Relaxed surfaces of LaSnO (P4/nmm)

Miller indices refer to the conventional cell with roughly a = 4.1 Å, c = 8.4 Å. A slab's termination, or an adsorbate's site, needn't be the most stable one. Unless it was free, the lattice is the bulk crystal's, which may come from another functional.

A (101) slab (8 La, 8 O and 8 Sn atoms), relaxed in r2SCAN:
24
Lattice="4.0912 0 0 0 9.352 0 0 0 29.0327" pbc="T T F"
O 3.068 7.009 8.059
Sn 3.068 1.607 8.399
La 1.023 8.046 8.517
La 3.068 5.097 9.397
O 1.023 6.133 9.858
Sn 1.023 2.177 10.407
Sn 3.068 0.055 11.314
O 3.068 5.33 11.739
La 1.023 6.4 12.275
La 3.068 3.323 13.077
O 1.023 4.453 13.605
Sn 1.023 0.249 13.851
Sn 3.068 7.716 15.182
O 3.068 3.512 15.427
La 1.023 4.642 15.956
La 3.068 1.565 16.757
O 1.023 2.635 17.293
Sn 1.023 7.911 17.719
Sn 3.068 5.789 18.625
O 3.068 1.832 19.175
La 1.023 2.868 19.636
La 3.068 9.272 20.515
Sn 1.023 6.358 20.634
O 1.023 0.956 20.973

A (102) slab (10 La, 10 O and 10 Sn atoms), relaxed in r2SCAN:
30
Lattice="4.0912 0 0 0 11.7335 0 0 0 28.8352" pbc="T T F"
O 3.068 10.914 7.928
Sn 3.068 3.036 8.553
Sn 1.023 5.067 8.646
La 3.068 8.701 8.557
La 1.023 0.077 8.658
O 1.023 9.501 9.269
O 3.068 8.17 10.77
Sn 1.023 2.831 11.005
La 3.068 5.853 11.454
La 1.023 9.03 11.686
Sn 3.068 0.444 11.865
O 1.023 6.777 12.289
O 3.068 5.332 13.73
Sn 1.023 11.609 14.12
La 3.068 3.009 14.251
La 1.023 6.193 14.584
Sn 3.068 9.326 14.715
O 1.023 3.87 15.105
O 3.068 2.425 16.546
Sn 1.023 8.758 16.97
La 3.068 0.172 17.15
La 1.023 3.349 17.381
Sn 3.068 6.371 17.83
O 1.023 1.032 18.065
O 3.068 11.435 19.566
Sn 3.068 4.134 20.19
La 3.068 9.124 20.177
La 1.023 0.501 20.278
Sn 1.023 6.166 20.282
O 1.023 10.021 20.907

A (100) slab (8 La, 8 O and 8 Sn atoms), relaxed in r2SCAN:
24
Lattice="4.0912 0 0 0 8.4097 0 0 0 29.9593" pbc="T T F"
O 1.023 0.414 7.799
La 3.068 1.39 7.921
Sn 3.068 4.85 8.461
O 3.068 0.189 9.829
La 1.023 7.382 9.773
Sn 1.023 3.487 10.075
Sn 3.068 4.962 11.791
O 1.023 0.053 11.892
La 3.068 1.289 11.963
La 1.023 7.232 13.913
O 3.068 0.021 13.961
Sn 1.023 3.639 14.007
La 3.068 1.177 16.047
Sn 3.068 4.771 15.952
O 1.023 8.389 15.998
La 1.023 7.121 17.996
O 3.068 8.356 18.067
Sn 1.023 3.448 18.168
Sn 3.068 4.923 19.885
O 1.023 8.221 20.13
La 3.068 1.028 20.186
Sn 1.023 3.56 21.498
La 1.023 7.02 22.038
O 3.068 7.996 22.16

A (201) slab (12 La, 12 O and 12 Sn atoms), relaxed in r2SCAN with the first 14 atoms held:
36
Lattice="4.0912 0 0 0 17.3098 0 0 0 27.5659" pbc="T T F"
O 1.023 7.446 11.795
O 3.068 16.101 11.795
La 1.023 17.271 12.08
Sn 3.068 10.958 12.65
Sn 1.023 3.45 12.929
La 3.068 14.447 13.498
O 3.068 6.963 13.783
O 1.023 15.618 13.783
La 1.023 8.133 14.068
Sn 3.068 1.82 14.637
Sn 1.023 11.622 14.916
La 3.068 5.309 15.486
O 1.023 6.479 15.771
O 3.068 15.134 15.771
O 3.068 17.201 7.87
La 1.023 0.862 8.224
Sn 3.068 11.828 9.314
Sn 1.023 4.115 9.551
La 3.068 15.39 9.571
O 1.023 16.482 9.756
O 3.068 7.975 9.863
La 1.023 9.01 10.08
Sn 3.068 2.45 10.784
Sn 1.023 12.789 11.155
La 3.068 6.289 11.464
La 1.023 16.291 16.101
Sn 3.068 9.791 16.411
Sn 1.023 2.821 16.782
La 3.068 13.57 17.486
O 1.023 14.605 17.703
O 3.068 6.098 17.81
Sn 3.068 1.155 18.015
La 1.023 7.19 17.995
Sn 1.023 10.752 18.252
La 3.068 4.409 19.342
O 1.023 5.379 19.696
